Relaxed crystal structures

Cs2KMnF6 (I4/mmm), relaxed in r2SCAN+U:
{"group": "I4/mmm", "cell": {"a": 6.293, "c": 9.332}, "sites": [["Mn", "2a", 0, 0, 0], ["K", "2b", 0, 0, 0.5], ["Cs", "4d", 0, 0.5, 0.25], ["F", "4e", 0, 0, 0.2257], ["F", "8h", 0.2107, 0.2107, 0]]}

Li2MnF6 (P42/mnm), relaxed in r2SCAN+U:
{"group": "P4_2/mnm", "cell": {"a": 4.558, "c": 8.753}, "sites": [["Mn", "2a", 0, 0, 0], ["Li", "4e", 0, 0, 0.3372], ["F", "4f", 0.2816, 0.2816, 0], ["F", "8j", 0.3092, 0.3092, 0.3478]]}

Li2MnF6 (P42/mnm), relaxed in r2SCANh:
{"group": "P4_2/mnm", "cell": {"a": 4.546, "c": 8.722}, "sites": [["Mn", "2a", 0, 0, 0], ["Li", "4e", 0, 0, 0.3373], ["F", "4f", 0.2807, 0.2807, 0], ["F", "8j", 0.3095, 0.3095, 0.3484]]}

Rb3MnF6 (I41/a), relaxed in r2SCAN+U:
{"group": "I4_1/a", "origin": 2, "cell": {"a": 12.847, "c": 17.098}, "sites": [["Mn", "8c", 0, 0, 0], ["Mn", "8d", 0, 0, 0.5], ["Rb", "4a", 0, 0.25, 0.125], ["Rb", "4b", 0, 0.25, 0.625], ["Rb", "8e", 0, 0.25, 0.3649], ["Rb", "16f", 0.2401, 0.0398, 0.1139], ["Rb", "16f", 0.2296, 0.228, 0.5251], ["F", "16f", 0.0881, 0.0709, 0.5862], ["F", "16f", 0.0903, 0.0559, 0.4261], ["F", "16f", 0.916, 0.1227, 0.489], ["F", "16f", 0.1136, 0.1187, 0.9898], ["F", "16f", 0.1035, 0.8977, -0.0031], ["F", "16f", 0.0115, 0.0078, 0.1092]]}

Cs2PbMnF6 (Fm-3m), relaxed in r2SCAN+U:
{"group": "Fm-3m", "cell": {"a": 9.13}, "sites": [["Mn", "4a", 0, 0, 0], ["Pb", "4b", 0.5, 0.5, 0.5], ["Cs", "8c", 0.25, 0.25, 0.25], ["F", "24e", 0.2328, 0, 0]]}

Cs2RbMnF6 (I4/mmm), relaxed in r2SCAN+U:
{"group": "I4/mmm", "cell": {"a": 6.418, "c": 9.531}, "sites": [["Cs", "4d", 0, 0.5, 0.25], ["Rb", "2a", 0, 0, 0], ["Mn", "2b", 0, 0, 0.5], ["F", "4e", 0, 0, 0.2797], ["F", "8h", 0.2937, 0.2937, 0]]}

Cs2PbMnF6 (Fm-3m), relaxed in r2SCANh:
{"group": "Fm-3m", "cell": {"a": 9.11}, "sites": [["Mn", "4a", 0, 0, 0], ["Pb", "4b", 0.5, 0.5, 0.5], ["Cs", "8c", 0.25, 0.25, 0.25], ["F", "24e", 0.2324, 0, 0]]}

Cs2PbMnF6 (P63/mmc), relaxed in r2SCAN+U:
{"group": "P6_3/mmc", "cell": {"a": 6.55, "c": 21.617}, "sites": [["Cs", "2a", 0, 0, 0], ["Cs", "4f", "1/3", "2/3", 0.1441], ["Cs", "2d", "1/3", "2/3", 0.75], ["Pb", "4f", "1/3", "2/3", 0.9336], ["Mn", "4e", 0, 0, 0.1827], ["F", "6g", 0.5, 0, 0], ["F", "12k", 0.8459, 0.6918, 0.1309], ["F", "6h", 0.1422, 0.2844, 0.25]]}

Cs2PbMnF6 (R-3m), relaxed in r2SCAN+U:
{"group": "R-3m", "cell": {"a": 6.435, "c": 31.875}, "sites": [["Cs", "3a", 0, 0, 0], ["Cs", "3b", 0, 0, 0.5], ["Cs", "6c", 0, 0, 0.2459], ["Mn", "6c", 0, 0, 0.13], ["Pb", "6c", 0, 0, 0.3805], ["F", "9e", 0.5, 0, 0], ["F", "9d", 0.5, 0, 0.5], ["F", "18h", 0.1514, 0.8486, 0.0903]]}
